Relaxed structures: C2/c Li3TaO4(001) on Fm-3m MgS(100)

2 cells of Li3TaO4(001) on 5 of MgS(100), with [010] along [01-3]; the film is strained by −2.9% and −3.2% in the plane and +3.2% along its normal. The learned potential PET-MAD placed the film on the substrate, for up to three pairs of terminations. DFT then relaxed up to 6 Å on each side of the interface, with the rest of the substrate held and the rest of the film rigid, and the same atoms of each slab alone.

The interface (60 Li, 35 Mg, 80 O, 35 S and 20 Ta atoms), relaxed in r2SCAN+rVV10:
230
Lattice="3.6629 7.3259 0 -7.3259 3.6629 0 0 0 51.84" pbc="T T F"
S -1.833 1.828 6.721
S -5.496 5.491 6.721
S -1.833 5.491 6.721
S 1.83 5.491 6.721
S -1.833 9.153 6.721
Mg -3.666 3.662 6.905
Mg -0.003 3.662 6.905
Mg -3.666 7.325 6.905
Mg -0.003 7.325 6.905
Mg 3.66 7.325 6.905
Mg -1.832 1.831 9.332
Mg -5.495 5.494 9.332
Mg -1.832 5.494 9.332
Mg 1.831 5.494 9.332
Mg -1.832 9.156 9.332
S -3.664 3.66 9.412
S -0.001 3.66 9.412
S -3.664 7.323 9.412
S -0.001 7.323 9.412
S -3.664 10.986 9.412
Mg 0 0 11.976
S -1.832 1.831 11.976
Mg -3.663 3.663 11.976
Mg 0 3.663 11.976
S -5.494 5.494 11.976
S -1.832 5.494 11.976
S 1.831 5.494 11.976
Mg -3.663 7.326 11.976
Mg 0 7.326 11.976
S -1.832 9.157 11.976
S 0 0 14.566
Mg -1.832 1.831 14.566
S -3.663 3.663 14.566
S 0 3.663 14.566
Mg -5.494 5.494 14.566
Mg -1.832 5.494 14.566
Mg 1.831 5.494 14.566
S -3.663 7.326 14.566
S 0 7.326 14.566
Mg -1.832 9.157 14.566
Mg 0 0 17.156
S -1.832 1.831 17.156
Mg -3.663 3.663 17.156
Mg 0 3.663 17.156
S -5.494 5.494 17.156
S -1.832 5.494 17.156
S 1.831 5.494 17.156
Mg -3.663 7.326 17.156
Mg 0 7.326 17.156
S -1.832 9.157 17.156
S -0.008 3.671 19.7
Mg 1.873 5.481 19.745
S 0.02 7.303 19.691
Mg -1.839 9.187 19.731
Mg -1.845 1.825 19.79
S -3.655 3.683 19.758
Mg -5.512 5.49 19.804
Mg -1.85 5.499 19.766
S -3.668 7.32 19.768
S 3.64 7.331 19.786
Mg 0.001 7.327 22.142
Mg -0.057 3.631 22.158
S -1.769 9.177 22.235
S -1.887 1.794 22.438
Mg -3.767 3.757 22.359
S -1.768 5.493 22.37
S 1.811 5.45 22.443
S -5.606 5.571 22.407
Mg -3.551 7.383 22.379
Mg -3.66 10.949 22.485
O -4.034 3.888 24.359
O -3.38 7.69 24.374
Li -1.663 9.713 24.595
O -3.715 10.525 24.738
Li -3.609 5.852 24.762
Li 0.695 1.601 25.009
Li 1.77 7.903 25.09
Ta -4.664 8.899 25.106
O 0.922 6.019 25.309
O -1.004 2.406 25.355
Li -0.894 6.693 25.382
Ta -2.606 3.345 25.481
O 1.652 3.341 25.481
Li -0.058 4.32 25.596
O -1.888 5.059 25.572
O -0.054 8.824 25.552
O -4.459 8.718 27.042
O -2.898 3.235 27.386
O -6.357 5.102 27.406
Li 0.976 6.008 27.359
Ta -5.467 6.741 27.382
Li -0.868 2.168 27.47
Li -1.952 5.293 27.533
O -0.97 6.972 27.462
Ta -0.012 8.559 27.492
Li -3.682 10.671 27.514
O 0.105 4.201 27.643
O -3.752 6.037 27.564
Li -2.792 7.766 27.601
O 1.734 7.857 27.556
O -1.794 9.662 27.701
Li -4.592 4.192 27.79
O -5.559 7.014 29.434
O -0.094 8.808 29.508
O -0.899 2.41 29.649
Li -2.754 3.246 29.595
Ta -0.164 4.138 29.623
O -1.795 5.062 29.581
Li -3.574 6.081 29.625
Li 1.943 7.889 29.613
O -3.649 10.553 29.591
Li -6.511 5.078 29.709
Li -1.018 6.89 29.724
O -2.772 7.892 29.688
Li -4.611 8.735 29.696
Ta -2.03 9.612 29.659
O -4.653 4.134 29.788
O 0.861 5.966 29.796
O 0.049 4.249 31.637
O -1.783 9.743 31.637
O -3.703 5.976 31.727
Li -5.413 6.967 31.695
O 1.791 7.808 31.727
Li 0.082 8.798 31.695
Li -1.086 2.291 31.779
O -2.786 3.32 31.817
Ta -4.407 4.245 31.766
Ta 1.087 6.076 31.766
Li -2.917 7.785 31.779
O -4.617 8.814 31.817
O -6.357 5.05 31.909
Li -1.827 5.114 31.868
O -0.863 6.882 31.909
Li -3.658 10.609 31.868
O -0.882 2.325 33.844
O -4.667 4.22 33.757
Li -0.021 4.201 33.8
O 0.828 6.052 33.757
O -2.713 7.819 33.844
Li -1.852 9.696 33.8
Li -2.701 3.102 33.887
Ta -6.474 5.286 33.897
O -5.551 6.908 33.932
Ta -0.98 7.117 33.897
Li -4.532 8.597 33.887
O -0.057 8.739 33.932
O -1.819 5.174 34.029
Li -3.697 6.109 33.968
Li 1.797 7.94 33.968
O -3.65 10.668 34.029
Li -4.558 4.09 35.94
O -6.439 5.03 35.88
Li 0.937 5.922 35.94
O -0.945 6.861 35.88
O -2.7 3.294 35.98
Ta -1.781 4.918 36.012
Li -5.552 7.098 36.024
O -4.532 8.789 35.98
Li -0.057 8.93 36.024
Ta -3.613 10.413 36.012
Li -0.907 2.339 36.114
O -0.047 4.217 36.064
Li -2.738 7.833 36.114
O -1.879 9.712 36.064
O -3.593 5.98 36.153
O 1.902 7.812 36.153
Li -6.431 5.084 38.047
O -1.901 5.153 38.001
Li -0.936 6.915 38.047
O -3.732 10.647 38.001
Li 0.161 4.245 38.132
Ta -3.851 5.955 38.143
O -5.473 6.879 38.089
Ta 1.644 7.786 38.143
O 0.022 8.71 38.089
Li -1.671 9.74 38.132
Li -2.838 3.236 38.216
O -4.551 4.223 38.186
O 0.943 6.055 38.186
Li -4.669 8.73 38.216
O -0.98 2.292 38.275
O -2.811 7.786 38.275
O -3.615 6.067 40.12
O 1.879 7.899 40.12
O -0.002 4.14 40.224
Li -1.738 5.132 40.172
O -1.833 9.635 40.224
Li -3.57 10.627 40.172
Ta -0.741 2.416 40.26
Li -4.702 4.133 40.278
O -6.453 5.132 40.304
Li 0.792 5.964 40.278
Li -5.486 6.961 40.279
O -0.958 6.963 40.304
Ta -2.573 7.911 40.26
Li 0.008 8.792 40.279
O -2.672 3.21 40.416
O -4.503 8.705 40.416
O -0.987 2.366 42.224
Li -3.687 6.01 42.169
Li 1.807 7.842 42.169
O -2.819 7.861 42.224
O -4.497 4.157 42.33
Li 0 4.313 42.286
O 0.998 5.989 42.33
Li -1.832 9.808 42.286
Li -6.378 4.922 42.435
Li -0.884 6.753 42.435
Ta -2.76 3.455 42.463
O -1.855 5.08 42.463
Ta -4.591 8.95 42.463
O -3.686 10.575 42.463
O -5.464 6.961 42.584
O 0.031 8.792 42.584
O -2.707 3.215 44.386
O -4.539 8.709 44.386
O -6.372 5.048 44.523
Ta -5.516 6.708 44.504
O -0.877 6.879 44.523
Ta -0.021 8.54 44.504
Li -2.022 5.32 44.638
Li 3.472 7.151 44.638
Li -4.615 4.038 44.92
Li 0.879 5.87 44.92
Li -0.928 2.383 44.956
Li -2.76 7.877 44.956
O -3.824 6.118 45.108
O 1.671 7.95 45.108
O 0.356 4.004 45.189
O -1.476 9.498 45.189

The strained slab of C2/c Li3TaO4(001) alone (60 Li, 80 O and 20 Ta atoms), relaxed in r2SCAN+rVV10:
160
Lattice="3.6629 7.3259 0 -7.3259 3.6629 0 0 0 33.6" pbc="T T F"
O -1.302 2.547 6.547
O -3.134 8.041 6.547
O -4.437 4.084 6.63
O 1.058 5.916 6.63
Li -0.009 4.151 6.752
Li -3.64 6.173 6.79
Li 1.854 8.005 6.79
Li -1.84 9.645 6.752
Li -6.224 4.877 7.112
Li -0.73 6.709 7.112
Ta -2.752 3.497 7.243
O -1.899 5.159 7.228
Ta -4.583 8.992 7.243
O -3.731 10.654 7.228
O -5.555 6.996 7.364
O -0.06 8.828 7.364
O -2.797 3.248 9.166
O -4.628 8.742 9.166
O -6.405 5.128 9.292
Li -1.885 5.277 9.321
Ta -5.5 6.754 9.285
O -0.911 6.96 9.292
Ta -0.006 8.586 9.285
Li -3.716 10.772 9.321
O -3.765 6.052 9.429
O 1.73 7.883 9.429
Li -0.935 2.238 9.473
O 0.053 4.177 9.532
Li -2.767 7.732 9.473
O -1.779 9.671 9.532
Li -4.572 4.199 9.599
Li 0.922 6.03 9.599
O -5.589 6.997 11.336
O -0.094 8.829 11.336
O -0.932 2.404 11.532
Li -2.776 3.246 11.482
Ta -0.193 4.128 11.501
O -1.809 5.074 11.456
Li -3.565 6.077 11.481
O -2.763 7.899 11.532
Li 1.93 7.908 11.481
Li -4.607 8.74 11.482
Ta -2.025 9.623 11.501
O -3.641 10.568 11.456
O -4.646 4.141 11.638
Li -6.518 5.079 11.588
O 0.848 5.972 11.638
Li -1.023 6.91 11.588
O 0.044 4.255 13.489
Li -5.417 6.973 13.547
Li 0.077 8.805 13.547
O -1.787 9.75 13.489
Li -1.09 2.298 13.631
Ta -4.412 4.252 13.619
O -3.708 5.983 13.579
Ta 1.083 6.083 13.619
Li -2.922 7.792 13.631
O 1.787 7.815 13.579
O -2.79 3.327 13.67
Li -1.831 5.121 13.72
O -4.622 8.821 13.67
Li -3.663 10.616 13.72
O -6.362 5.057 13.761
O -0.867 6.889 13.761
O -4.671 4.227 15.609
O 0.823 6.059 15.609
O -0.886 2.332 15.697
Li -2.705 3.109 15.739
Li -0.025 4.208 15.652
Ta -6.478 5.293 15.75
Ta -0.984 7.124 15.75
O -2.718 7.826 15.697
Li -4.537 8.604 15.739
Li -1.856 9.703 15.652
Li -3.702 6.116 15.82
O -5.556 6.915 15.785
Li 1.793 7.947 15.82
O -0.061 8.746 15.785
O -1.823 5.181 15.882
O -3.654 10.675 15.882
O -6.444 5.037 17.732
O -0.949 6.868 17.732
O -2.704 3.301 17.832
Li -4.562 4.097 17.792
Li 0.932 5.929 17.792
O -4.536 8.796 17.832
O -0.051 4.224 17.916
Ta -1.786 4.925 17.864
Li -5.556 7.105 17.876
Li -0.062 8.936 17.876
O -1.883 9.719 17.916
Ta -3.617 10.42 17.864
Li -0.911 2.346 17.966
O -3.597 5.987 18.005
Li -2.743 7.84 17.966
O 1.898 7.819 18.005
Li -6.435 5.091 19.899
O -1.905 5.16 19.853
O -5.477 6.886 19.941
Li -0.941 6.922 19.899
O 0.018 8.717 19.941
O -3.736 10.654 19.853
O -4.555 4.23 20.038
Li 0.157 4.252 19.984
Ta -3.855 5.962 19.995
O 0.939 6.062 20.038
Ta 1.639 7.793 19.995
Li -1.675 9.746 19.984
O -0.984 2.299 20.127
Li -2.842 3.242 20.068
O -2.815 7.793 20.127
Li -4.673 8.737 20.068
Li -1.743 5.139 22.024
O -3.62 6.074 21.973
O 1.875 7.905 21.973
Li -3.574 10.633 22.024
Ta -0.746 2.423 22.112
Li -4.706 4.139 22.13
O -0.006 4.147 22.076
Li 0.788 5.971 22.13
Li -5.491 6.968 22.131
Ta -2.577 7.918 22.112
Li 0.004 8.799 22.131
O -1.838 9.642 22.076
O -6.457 5.139 22.156
O -0.962 6.97 22.156
O -2.676 3.217 22.268
O -4.508 8.711 22.268
Li -3.691 6.017 24.021
Li 1.803 7.849 24.021
O -0.991 2.373 24.076
Li -0.004 4.32 24.138
O -2.823 7.868 24.076
Li -1.836 9.815 24.138
O -4.501 4.164 24.183
O 0.993 5.996 24.183
Ta -2.764 3.462 24.315
Li -6.383 4.928 24.287
O -1.859 5.087 24.315
Li -0.888 6.76 24.287
Ta -4.596 8.957 24.315
O -3.691 10.582 24.315
O -5.468 6.968 24.436
O 0.026 8.799 24.436
O -2.712 3.222 26.238
O -4.543 8.716 26.238
O -6.376 5.055 26.375
Ta -5.52 6.715 26.357
O -0.882 6.886 26.375
Ta -0.025 8.547 26.357
Li -2.026 5.327 26.49
Li 3.468 7.158 26.49
Li -0.933 2.39 26.809
Li -4.62 4.045 26.773
Li 0.875 5.877 26.773
Li -2.764 7.884 26.809
O 0.352 4.011 27.042
O -3.828 6.125 26.96
O 1.666 7.957 26.96
O -1.48 9.505 27.042

The interface (60 Li, 35 Mg, 80 O, 35 S and 20 Ta atoms), relaxed in r2SCAN+rVV10:
230
Lattice="3.6629 7.3259 0 -7.3259 3.6629 0 0 0 51.84" pbc="T T F"
S -1.833 1.828 6.711
S -5.496 5.491 6.711
S -1.833 5.491 6.711
S 1.83 5.491 6.711
S -1.833 9.153 6.711
Mg -3.666 3.662 6.894
Mg -0.003 3.662 6.894
Mg -3.666 7.325 6.894
Mg -0.003 7.325 6.894
Mg 3.66 7.325 6.894
Mg -1.832 1.831 9.322
Mg -5.495 5.494 9.322
Mg -1.832 5.494 9.322
Mg 1.831 5.494 9.322
Mg -1.832 9.156 9.322
S -3.664 3.66 9.402
S -0.001 3.66 9.402
S -3.664 7.323 9.402
S -0.001 7.323 9.402
S -3.664 10.986 9.402
Mg 0 0 11.966
S -1.832 1.831 11.966
Mg -3.663 3.663 11.966
Mg 0 3.663 11.966
S -5.494 5.494 11.966
S -1.832 5.494 11.966
S 1.831 5.494 11.966
Mg -3.663 7.326 11.966
Mg 0 7.326 11.966
S -1.832 9.157 11.966
S 0 0 14.556
Mg -1.832 1.831 14.556
S -3.663 3.663 14.556
S 0 3.663 14.556
Mg -5.494 5.494 14.556
Mg -1.832 5.494 14.556
Mg 1.831 5.494 14.556
S -3.663 7.326 14.556
S 0 7.326 14.556
Mg -1.832 9.157 14.556
Mg 0 0 17.146
S -1.832 1.831 17.146
Mg -3.663 3.663 17.146
Mg 0 3.663 17.146
S -5.494 5.494 17.146
S -1.832 5.494 17.146
S 1.831 5.494 17.146
Mg -3.663 7.326 17.146
Mg 0 7.326 17.146
S -1.832 9.157 17.146
S -3.682 3.646 19.681
S -7.312 3.673 19.69
S 0.025 3.658 19.747
Mg -1.797 5.503 19.721
Mg -1.84 9.118 19.735
Mg -1.834 1.848 19.78
Mg -5.485 5.516 19.756
Mg 1.832 5.515 19.793
S -3.663 7.333 19.759
S 0.01 7.351 19.776
Mg -0.027 0.063 22.148
Mg -3.656 3.667 22.133
S -1.803 5.434 22.225
Mg 0.106 3.773 22.347
S -1.863 1.893 22.424
S -5.489 5.436 22.36
S 1.919 5.609 22.395
Mg -3.594 7.219 22.371
S -1.867 9.182 22.438
Mg -0.027 7.326 22.476
O 0.245 4.042 24.349
O -3.276 7.047 24.366
Li -1.264 5.332 24.584
O -0.444 7.383 24.727
Li -5.112 7.275 24.759
Li 1.619 6.637 25.009
Li -3.061 1.899 25.067
Ta -2.069 8.334 25.095
O -1.232 1.007 25.327
O -4.944 2.749 25.298
Li -4.268 4.57 25.379
Ta -0.297 2.607 25.462
O -2.143 3.721 25.541
O -3.956 9.343 25.467
Li -6.649 3.731 25.573
O -5.906 5.558 25.559
O -2.243 8.148 27.039
Li -4.948 2.691 27.338
O -0.401 2.908 27.366
O 1.467 6.361 27.382
Ta -4.214 9.138 27.369
Li -1.443 0.873 27.496
O -3.093 1.932 27.549
Ta -2.403 3.683 27.48
O -3.993 4.635 27.46
Li -5.667 5.629 27.518
O -4.917 7.421 27.549
Li -0.287 7.371 27.504
O -6.811 3.601 27.627
Li 0.572 4.592 27.684
O -1.334 5.486 27.685
Li -3.175 6.464 27.676
O -3.939 9.224 29.421
O -2.141 3.757 29.494
Li -3.243 1.802 29.607
Li -0.289 2.789 29.594
Ta -6.599 3.723 29.611
O -5.881 5.457 29.573
Ta -1.103 5.576 29.642
Li -5.054 7.309 29.617
O -0.389 7.308 29.583
O -4.977 2.795 29.684
Li -4.021 4.6 29.71
O 0.524 4.641 29.68
Li 1.505 6.429 29.687
Li -2.114 8.315 29.708
O -1.215 0.876 29.769
O -3.048 6.402 29.776
O -6.856 3.708 31.622
O -1.361 5.54 31.622
O -3.071 1.813 31.71
Li -2.21 3.689 31.665
O -4.902 7.307 31.71
Li -4.041 9.184 31.665
Ta -1.337 1.111 31.763
Li -4.89 2.59 31.752
O -0.414 2.733 31.798
Li 0.605 4.422 31.752
Li -5.886 5.597 31.833
Ta -3.168 6.605 31.763
Li -0.392 7.428 31.833
O -2.246 8.227 31.798
O -4.008 4.662 31.895
O 1.487 6.494 31.895
O -1.302 0.855 33.745
O -3.134 6.349 33.745
O -4.889 2.782 33.846
Li -6.747 3.578 33.806
O 0.605 4.614 33.846
Li -1.252 5.41 33.806
Li -0.415 2.923 33.889
O -2.236 3.705 33.929
Ta -3.97 4.406 33.877
Ta 1.524 6.238 33.877
Li -2.246 8.417 33.889
O -4.067 9.2 33.929
Li -3.096 1.827 33.98
O -5.781 5.468 34.019
Li -4.927 7.321 33.98
O -0.287 7.3 34.019
Li -1.294 0.909 35.912
O -4.09 4.641 35.866
Li -3.125 6.403 35.912
O 1.405 6.472 35.866
O -0.335 2.704 35.955
Li -2.028 3.733 35.997
Ta -6.04 5.443 36.008
Ta -0.545 7.274 36.008
O -2.167 8.198 35.955
Li -3.86 9.227 35.997
O -3.168 1.78 36.14
Li -5.027 2.723 36.081
O -6.74 3.711 36.051
Li 0.468 4.555 36.081
O -1.246 5.543 36.051
O -5 7.274 36.14
O -5.8 5.566 37.993
O -0.306 7.398 37.993
Ta -2.93 1.9 38.123
Li -6.935 3.609 38.135
O -2.226 3.631 38.083
Li -3.936 4.622 38.052
Li -1.441 5.441 38.135
Li 1.559 6.453 38.052
Ta -4.762 7.394 38.123
O -4.058 9.126 38.083
O -1.309 0.975 38.174
Li -0.35 2.769 38.225
O -3.14 6.469 38.174
Li -2.182 8.264 38.225
O -4.88 2.705 38.266
O 0.614 4.537 38.266
O -3.179 1.871 40.109
O -5.011 7.365 40.109
O -6.729 3.675 40.21
Li -2.216 3.776 40.246
Li -5.877 5.527 40.171
O -1.235 5.506 40.21
Li -0.383 7.359 40.171
Li -4.048 9.271 40.246
Li -1.229 0.807 40.272
Ta -5.003 2.938 40.25
O -4.057 4.555 40.291
Ta 0.491 4.77 40.25
Li -3.061 6.301 40.272
O 1.437 6.386 40.291
O -0.35 2.856 40.409
O -2.182 8.351 40.409
Li -3.03 1.759 42.146
Li -4.862 7.253 42.146
O -4.956 2.7 42.214
O 0.538 4.531 42.214
O -1.218 0.999 42.328
Li -6.798 3.67 42.279
Li -1.303 5.501 42.279
O -3.05 6.494 42.328
Li -4.104 4.756 42.426
Li 1.39 6.587 42.426
Ta -0.258 2.61 42.457
O -5.87 5.55 42.452
O -0.375 7.381 42.452
Ta -2.09 8.104 42.457
O -2.156 3.66 42.577
O -3.988 9.155 42.577
O -0.367 2.827 44.379
O -2.199 8.321 44.379
Ta -2.413 3.727 44.499
O -4.088 4.553 44.51
O 1.406 6.384 44.51
Ta -4.245 9.222 44.499
Li -5.616 5.759 44.621
Li -0.121 7.591 44.621
Li -5.113 2.84 44.933
Li 0.382 4.671 44.933
Li -1.22 0.978 44.95
Li -3.052 6.473 44.95
O -2.95 2.03 45.12
O -4.781 7.524 45.12
O -1.484 5.198 45.192
O -3.315 10.692 45.192

The strained slab of C2/c Li3TaO4(001) alone (60 Li, 80 O and 20 Ta atoms), relaxed in r2SCAN+rVV10:
160
Lattice="3.6629 7.3259 0 -7.3259 3.6629 0 0 0 33.6" pbc="T T F"
O 0.439 4.25 6.534
O -1.392 9.744 6.534
O -1.225 1.198 6.605
O -3.056 6.692 6.605
Li -3.096 1.957 6.738
Li -4.928 7.451 6.738
Li -6.581 3.601 6.767
Li -1.087 5.432 6.767
Li -3.953 4.969 7.112
Li 1.541 6.8 7.112
Ta -0.181 2.631 7.233
O -5.849 5.441 7.224
O -0.355 7.272 7.224
Ta -2.013 8.126 7.232
O -2.127 3.732 7.353
O -3.959 9.227 7.353
O -0.387 2.797 9.156
O -2.219 8.292 9.156
Ta -2.369 3.685 9.273
O -3.976 4.621 9.283
Li -5.681 5.557 9.314
O 1.518 6.452 9.283
Li -0.186 7.388 9.314
Ta -4.2 9.179 9.273
O -3.081 1.951 9.414
O -4.913 7.445 9.413
Li -4.922 2.751 9.462
O -6.804 3.64 9.526
Li 0.572 4.583 9.462
O -1.31 5.472 9.526
Li -1.384 0.959 9.608
Li -3.215 6.453 9.608
O -2.116 3.759 11.327
O -3.947 9.253 11.327
Li -3.229 1.822 11.477
O -4.958 2.81 11.531
Li -0.269 2.815 11.491
Ta -6.584 3.743 11.493
O 0.537 4.641 11.531
O -5.862 5.472 11.453
Ta -1.09 5.574 11.493
Li -5.061 7.316 11.477
O -0.367 7.304 11.453
Li -2.1 8.31 11.491
O -1.205 0.906 11.632
Li -3.987 4.599 11.576
O -3.037 6.4 11.632
Li 1.508 6.431 11.576
O -6.845 3.721 13.483
Li -2.199 3.702 13.526
O -1.351 5.552 13.483
Li -4.03 9.197 13.526
Ta -1.326 1.124 13.624
O -3.06 1.826 13.571
Li -4.879 2.603 13.614
Li 0.615 4.434 13.614
Ta -3.158 6.618 13.624
O -4.892 7.32 13.571
O -0.404 2.745 13.659
Li -5.876 5.609 13.694
Li -0.381 7.441 13.694
O -2.236 8.24 13.659
O -3.997 4.675 13.756
O 1.497 6.506 13.756
O -1.292 0.868 15.607
O -3.123 6.362 15.607
O -4.879 2.795 15.707
Li -6.736 3.591 15.667
Ta -3.96 4.419 15.738
O 0.616 4.626 15.707
Li -1.242 5.422 15.667
Ta 1.535 6.25 15.738
Li -3.085 1.84 15.841
Li -0.404 2.936 15.75
O -2.225 3.718 15.79
Li -4.917 7.334 15.841
Li -2.236 8.43 15.75
O -4.057 9.212 15.79
O -5.771 5.481 15.88
O -0.277 7.312 15.88
O -4.079 4.654 17.727
O 1.415 6.485 17.727
Li -1.283 0.922 17.773
O -0.325 2.717 17.816
Li -3.115 6.416 17.773
O -2.157 8.211 17.816
Li -5.016 2.736 17.942
O -6.73 3.724 17.912
Li -2.018 3.746 17.858
Li 0.478 4.568 17.942
Ta -6.029 5.455 17.869
O -1.235 5.556 17.912
Ta -0.535 7.287 17.869
Li -3.849 9.24 17.858
O -3.158 1.792 18.001
O -4.99 7.287 18.001
O -2.216 3.644 19.945
Li -3.925 4.634 19.913
O -5.79 5.579 19.855
Li 1.569 6.466 19.913
O -0.295 7.411 19.855
O -4.047 9.139 19.945
O -1.298 0.988 20.036
Ta -2.92 1.913 19.985
Li -6.924 3.622 19.997
Li -1.43 5.453 19.997
O -3.13 6.482 20.036
Ta -4.751 7.407 19.985
O -4.87 2.718 20.127
Li -0.34 2.782 20.086
O 0.624 4.549 20.127
Li -2.171 8.277 20.086
O -3.169 1.884 21.97
Li -5.866 5.54 22.032
O -5 7.378 21.97
Li -0.372 7.371 22.032
Li -1.219 0.819 22.133
Ta -4.993 2.951 22.111
O -6.719 3.688 22.071
Li -2.205 3.789 22.107
Ta 0.502 4.783 22.111
O -1.224 5.519 22.071
Li -3.05 6.314 22.133
Li -4.037 9.284 22.107
O -4.047 4.567 22.152
O 1.448 6.399 22.152
O -0.34 2.869 22.27
O -2.171 8.364 22.27
Li -3.019 1.771 24.007
Li -4.851 7.266 24.007
O -4.946 2.713 24.075
Li -6.787 3.683 24.14
O 0.549 4.544 24.075
Li -1.293 5.514 24.14
O -1.208 1.012 24.19
O -3.039 6.507 24.19
Ta -0.247 2.623 24.318
Li -4.094 4.769 24.287
O -5.859 5.562 24.313
Li 1.401 6.6 24.287
O -0.365 7.394 24.313
Ta -2.079 8.117 24.318
O -2.146 3.673 24.439
O -3.977 9.167 24.439
O -0.357 2.84 26.24
O -2.188 8.334 26.24
Ta -2.403 3.74 26.361
O -4.078 4.565 26.371
O 1.417 6.397 26.371
Ta -4.234 9.234 26.361
Li -5.605 5.772 26.483
Li -0.111 7.603 26.483
Li -1.21 0.991 26.812
Li -5.102 2.853 26.794
Li 0.392 4.684 26.794
Li -3.042 6.486 26.812
O -2.939 2.043 26.981
O -4.771 7.537 26.981
O -1.473 5.21 27.053
O -3.305 10.705 27.053
